Relaxed structures from a DFT study of La on Al's site in a stack of amorphous Al2O3 between Ru(0001) electrodes

They can include metastable forms and reference structures, such as a clean host or a free molecule. Learned potentials proposed many of the starting structures, and made any amorphous part.

A periodic cell (Al55LaO84Ru75), relaxed in HSE06:
215
Lattice="9.7515 0 0 0.3751 9.7442 0 0.039 -0.5959 27.3026" pbc="T T T"
Ru 6.846 3.552 0.023
Ru 4.934 5.445 0.048
Ru 3.137 7.504 0.027
Ru 8.385 8.818 0.012
Ru 3.519 0.319 0.08
Ru 6.139 0.969 0.114
Ru 8.742 1.654 0.062
Ru 1.615 2.287 0.085
Ru 4.185 2.893 0.084
Ru 9.533 4.197 0.065
Ru 2.308 4.934 0.104
Ru 7.66 6.211 0.053
Ru 0.503 6.748 0.075
Ru 5.685 8.18 0.093
Ru 7.624 0.544 2.095
Ru 0.478 1.182 2.074
Ru 3.106 1.864 2.149
Ru 5.719 2.523 2.108
Ru 8.351 3.141 2.071
Ru 3.849 4.432 2.122
Ru 6.483 5.103 2.055
Ru 9.112 5.747 2.092
Ru 1.98 6.411 2.087
Ru 4.598 7.026 2.089
Ru 7.237 7.702 2.073
Ru 9.861 8.335 2.075
Ru 2.723 9.004 2.06
Ru 5.355 9.635 2.094
Ru 1.198 3.78 2.153
Ru 3.454 0.345 4.203
Ru 6.113 1.003 4.2
Ru 8.737 1.639 4.192
Ru 1.613 2.266 4.242
Ru 4.221 2.939 4.218
Ru 6.856 3.583 4.192
Ru 9.454 4.247 4.208
Ru 2.354 4.886 4.215
Ru 4.98 5.551 4.202
Ru 7.605 6.199 4.209
Ru 0.455 6.834 4.203
Ru 3.122 7.494 4.177
Ru 5.722 8.122 4.197
Ru 8.362 8.782 4.195
Ru 1.23 9.435 4.216
Ru 4.953 -0.088 6.261
Ru 7.586 0.572 6.306
Ru 0.45 1.203 6.342
Ru 5.739 2.486 6.299
Ru 8.371 3.15 6.322
Ru 3.84 4.472 6.322
Ru 6.476 5.104 6.28
Ru 9.1 5.748 6.308
Ru 1.954 6.413 6.288
Ru 7.204 7.691 6.35
Ru 9.855 8.35 6.324
Ru 2.71 9.006 6.333
Ru 3.073 1.856 6.384
Ru 1.202 3.808 6.361
Ru 4.585 7.043 6.36
Ru 6.023 0.938 8.315
Ru 4.288 3.015 8.345
Ru 6.783 3.615 8.283
Ru 2.315 4.905 8.339
Ru 7.602 6.245 8.345
Ru 3.026 7.478 8.334
Ru 8.347 8.771 8.323
Ru 1.265 9.417 8.34
Ru 3.435 0.317 8.356
Ru 8.688 1.589 8.367
Ru 1.539 2.279 8.409
Ru 9.503 4.284 8.383
Ru 5.036 5.477 8.365
Ru 0.468 6.816 8.358
Ru 5.687 8.195 8.363
O 4.828 0.017 9.797
O 5.708 3.934 9.965
O 8.495 1.154 10.391
Al 2.429 4.038 10.61
Al 7.52 7.275 10.692
O 1.378 2.513 10.983
Al 9.342 2.549 11.004
O 8.597 4.21 10.995
Al 6.75 4.527 11.244
O 7.122 8.853 11.365
Al 5.115 0.005 11.542
O 6.279 6.218 11.536
Al 7.712 0.588 11.9
O 3.665 3.605 11.886
O 1.546 5.046 11.877
Al 9.574 5.287 12.039
O 8.776 6.847 12.008
O 6.129 1.334 12.19
O 4.574 8.504 12.361
O 3.796 1.166 12.514
Al 2.177 1.895 12.453
O 8.912 2.043 12.674
Al 5.032 2.667 12.799
O 6.558 3.716 12.795
Al 5.283 6.951 12.835
O 1.445 0.421 13.128
Al 2.765 4.594 13.191
O 8.789 9.373 13.241
O 3.964 5.918 13.311
Al 8.309 7.724 13.529
Al 3.164 -0.215 13.596
O 9.157 4.599 13.634
O 2.116 2.97 13.839
Al 9.535 0.807 13.958
Al 7.879 3.344 14.042
O 6.611 7.341 14.066
O 4.602 3.17 14.497
O 2.006 5.355 14.662
O 9.585 7.165 14.652
O 3.793 8.156 14.668
Al 0.282 5.431 14.896
O 8.264 1.815 14.981
Al 3.321 6.497 15
O 3.276 0.697 15.246
Al 3.076 2.463 15.324
O 0.364 0.045 15.506
O 7.12 4.197 15.471
O 4.844 5.936 15.754
Al 6.035 7.382 15.813
Al 5.349 4.205 15.869
Al 0.641 8.095 15.931
O 7.453 9.018 16.132
O 2.229 7.381 16.281
Al 3.372 8.964 16.306
Al 7.429 1.015 16.362
O 1.622 2.404 16.488
O 9.519 5.09 16.453
O 3.873 3.371 16.845
Al 0.633 1.055 17
O 6.089 1.806 17.019
O 7.163 6.635 17.034
O 4.913 8.337 16.975
Al 7.836 4.881 17.063
O 9.684 7.919 17.502
O 8.724 1.015 17.638
Al 7.988 8.125 17.553
O 1.859 -0.126 17.662
O 6.038 4.393 17.676
Al 2.484 2.763 17.983
Al 5.153 2.712 18.094
La 1.034 5.924 18.356
Al 5.324 7.97 18.606
O 3.745 1.721 18.74
O 8.622 4.582 18.666
O 0.854 1.943 18.974
O 6.999 8.509 18.974
O 2.157 4.065 19.075
Al 5.707 5.105 19.268
O 4.657 6.494 19.282
Al 1.721 9.064 19.283
Al 8.954 1.224 19.452
O 2.354 7.498 19.586
O 5.347 3.458 19.828
O 7.209 1.328 19.907
O 4.741 8.999 19.933
O 9.821 9.288 19.928
O 9.383 6.636 20.177
Al 3.568 1.046 20.349
Al 1.303 3.108 20.345
Al 8.556 5.059 20.344
Al 6.258 -0.146 20.369
O 6.86 5.733 20.405
O 2.095 0.139 20.705
Al 3.737 7.523 20.703
Al 6.437 2.607 20.893
O 7.906 3.6 21.128
Al 9.108 8.025 21.142
O 2.777 2.536 21.218
O 5.114 1.047 21.299
O 9.699 1.803 21.277
O 0.58 4.441 21.294
O 7.723 9.069 21.679
O 5.109 7.166 21.889
Al 0.905 0.47 21.987
Al 6.529 6.165 22.056
O 2.796 7.689 22.3
Al 8.527 2.584 22.452
O 8.148 6.67 22.509
O 10.096 8.754 22.563
O 6.647 2.325 22.673
Al 2.835 2.659 22.947
Al 0.732 4.678 23.026
Al 5.213 0.881 23.101
O 1.803 1.276 23.323
O 6.114 4.957 23.256
Al 8.071 -0.286 23.396
Al 4.311 7.645 23.414
O 4.386 2.355 23.648
O 2.323 4.177 23.63
O 3.917 -0.306 23.659
O 8.803 1.274 23.721
O 9.229 3.67 23.697
Al 1.715 7.587 23.706
O 0.602 6.231 23.846
O 6.43 0.123 24.033
Al 5.831 3.36 23.982
Al 8.674 6.613 24.176
O 5.806 7.35 24.412
O 3.201 6.69 24.509
Al 2.516 0.285 24.604
O 8.458 8.245 24.772
Al 6.079 5.721 24.979
O 1.71 8.821 24.97
Al 8.709 2.525 25.076
Al 3.05 5.026 25.107
O 6.974 2.926 25.237
O 4.797 4.506 25.215
O 7.797 5.633 25.28
Al 6.7 8.645 25.274
O 3.077 1.229 25.948
Ru 1.287 8.806 27.28

A periodic cell (Al56O84Ru75), relaxed in HSE06:
215
Lattice="9.7515 0 0 0.3751 9.7442 0 0.039 -0.5959 27.3026" pbc="T T T"
Ru 8.701 1.628 0.043
Ru 6.799 3.514 0.004
Ru 9.499 4.152 0.036
Ru 4.893 5.426 0.016
Ru 7.612 6.181 0.015
Ru 0.477 6.729 0.05
Ru 3.095 7.46 0.021
Ru 3.458 0.303 0.053
Ru 6.122 0.947 0.073
Ru 1.596 2.241 0.055
Ru 4.142 2.845 0.055
Ru 2.267 4.899 0.079
Ru 5.683 8.109 0.053
Ru 8.324 3.111 2.046
Ru 6.452 5.073 2.029
Ru 9.828 8.306 2.044
Ru 2.694 8.967 2.041
Ru 7.592 0.512 2.068
Ru 0.452 1.146 2.058
Ru 3.075 1.825 2.117
Ru 5.693 2.482 2.076
Ru 1.173 3.743 2.128
Ru 3.818 4.397 2.096
Ru 9.085 5.714 2.061
Ru 1.949 6.376 2.07
Ru 4.571 6.995 2.068
Ru 7.211 7.668 2.051
Ru 5.329 9.601 2.063
Ru 3.441 0.312 4.18
Ru 6.095 0.969 4.18
Ru 8.717 1.608 4.178
Ru 1.589 2.233 4.222
Ru 4.203 2.913 4.195
Ru 6.835 3.556 4.171
Ru 9.437 4.224 4.191
Ru 2.343 4.852 4.196
Ru 4.964 5.518 4.182
Ru 7.587 6.163 4.183
Ru 0.432 6.801 4.185
Ru 3.1 7.466 4.164
Ru 5.702 8.095 4.174
Ru 8.342 8.757 4.175
Ru 1.21 9.403 4.2
Ru 4.943 -0.12 6.247
Ru 7.584 0.55 6.301
Ru 0.439 1.178 6.332
Ru 5.736 2.467 6.281
Ru 8.36 3.121 6.315
Ru 1.193 3.782 6.343
Ru 3.833 4.451 6.312
Ru 6.466 5.077 6.275
Ru 9.08 5.721 6.292
Ru 1.945 6.383 6.282
Ru 4.577 7.012 6.348
Ru 7.194 7.661 6.333
Ru 9.842 8.321 6.314
Ru 2.702 8.976 6.319
Ru 3.067 1.826 6.356
Ru 3.454 0.292 8.33
Ru 6.017 0.927 8.291
Ru 4.253 2.974 8.31
Ru 6.787 3.583 8.284
Ru 2.317 4.862 8.344
Ru 7.59 6.233 8.341
Ru 3.01 7.454 8.326
Ru 5.694 8.179 8.345
Ru 8.346 8.735 8.31
Ru 1.251 9.375 8.329
Ru 8.7 1.589 8.386
Ru 1.55 2.273 8.382
Ru 9.517 4.247 8.367
Ru 5.049 5.446 8.373
Ru 0.472 6.81 8.352
O 4.861 0.05 9.798
O 5.92 4.018 10.023
O 8.635 1.284 10.445
Al 2.586 4.082 10.684
Al 7.715 7.333 10.754
O 1.544 2.56 11.076
Al 9.509 2.636 11.096
O 8.764 4.291 11.135
Al 6.916 4.599 11.335
O 7.282 8.948 11.312
Al 5.262 0.084 11.517
O 6.459 6.302 11.589
Al 7.853 0.654 11.925
O 3.865 3.72 11.945
O 1.707 5.102 11.952
O 8.966 6.909 12.094
O 6.268 1.413 12.192
Al 9.75 5.341 12.209
O 4.723 8.589 12.339
O 3.946 1.255 12.604
Al 2.289 1.91 12.559
O 9.11 2.118 12.768
Al 5.185 2.744 12.865
O 6.73 3.794 12.897
Al 5.463 7.072 12.897
O 1.612 0.429 13.255
Al 2.937 4.684 13.259
O 4.109 6.048 13.336
O 8.922 9.435 13.273
Al 8.516 7.773 13.625
Al 3.41 -0.162 13.674
O 2.278 3.053 13.888
O 9.381 4.695 13.852
Al 9.643 0.861 14.045
Al 8.05 3.44 14.142
O 6.835 7.39 14.083
O 4.769 3.246 14.585
O 4.401 8.245 14.723
O 2.227 5.438 14.772
O 9.74 7.255 14.816
O 8.291 1.876 15.03
Al 3.559 6.638 15.012
Al 0.523 5.55 15.14
O 3.375 0.778 15.316
Al 3.19 2.558 15.38
O 0.364 0.179 15.63
O 7.358 4.317 15.588
O 5.039 6.028 15.8
Al 6.129 7.593 15.795
Al 5.536 4.322 15.926
O 2.462 7.686 16.032
Al 0.814 8.229 16.065
O 7.526 9.046 16.182
Al 7.449 1.057 16.387
Al 3.529 9.115 16.408
O 1.675 2.512 16.516
O 9.844 5.416 16.807
O 3.931 3.565 16.887
O 6.067 1.83 17.009
O 7.285 6.735 17.098
O 5.033 8.466 17.07
Al 0.676 1.192 17.159
Al 7.977 5.037 17.176
Al 8.114 8.211 17.645
O 1.846 -0.12 17.698
O 8.689 0.935 17.701
O 6.182 4.411 17.728
O 9.877 7.945 17.697
Al 2.481 3.147 17.935
Al 5.13 2.734 18.09
Al 5.397 7.904 18.627
O 3.598 1.889 18.682
Al 0.624 5.82 18.663
O 8.774 4.67 18.767
O 0.683 2.045 18.94
O 1.779 4.377 18.984
Al 1.406 8.725 19.048
O 7.04 8.485 19.054
O 4.587 6.454 19.167
Al 5.672 5.109 19.265
O 2.086 7.151 19.376
Al 8.857 1.202 19.512
O 5.254 3.482 19.815
O 7.085 1.311 19.907
O 4.654 8.944 19.855
O 9.677 9.236 19.986
O 9.401 6.597 20.118
Al 3.379 0.955 20.177
Al 1.132 3.189 20.257
Al 6.138 -0.154 20.378
O 6.817 5.748 20.392
O 1.945 -0.048 20.469
Al 8.501 5.053 20.478
Al 3.507 7.396 20.512
Al 6.301 2.582 20.891
O 2.577 2.499 21.08
O 7.783 3.556 21.129
Al 8.948 7.942 21.148
O 4.933 1.028 21.228
O 9.549 1.713 21.258
O 0.419 4.407 21.345
O 4.875 6.987 21.718
O 7.553 9.005 21.719
Al 0.802 0.308 21.791
Al 6.374 6.143 22.055
O 2.605 7.655 22.161
Al 8.41 2.504 22.447
O 8.086 6.555 22.407
O 6.524 2.226 22.649
O 9.953 8.676 22.552
Al 2.698 2.563 22.824
Al 5.096 0.814 23.044
Al 0.615 4.594 23.074
O 1.711 1.133 23.158
O 6.012 4.857 23.192
Al 4.155 7.561 23.235
Al 7.933 -0.319 23.416
O 3.814 -0.407 23.568
O 4.247 2.293 23.567
O 2.204 4.057 23.602
Al 1.577 7.54 23.622
O 8.673 1.222 23.743
O 9.09 3.604 23.704
O 0.489 6.165 23.849
Al 5.698 3.289 23.957
O 6.28 0.096 24.079
Al 8.553 6.543 24.122
O 5.763 7.25 24.09
O 3.102 6.599 24.348
Al 2.417 0.215 24.509
O 8.304 8.165 24.725
Al 5.944 5.697 24.909
O 1.636 8.74 24.926
Al 2.952 4.971 25.041
Al 8.571 2.463 25.076
O 6.837 2.858 25.223
O 4.695 4.452 25.175
O 7.662 5.575 25.227
Al 6.503 8.492 25.188
O 2.997 1.151 25.868
Ru 8.366 8.177 27.285
Ru 1.257 8.757 27.253
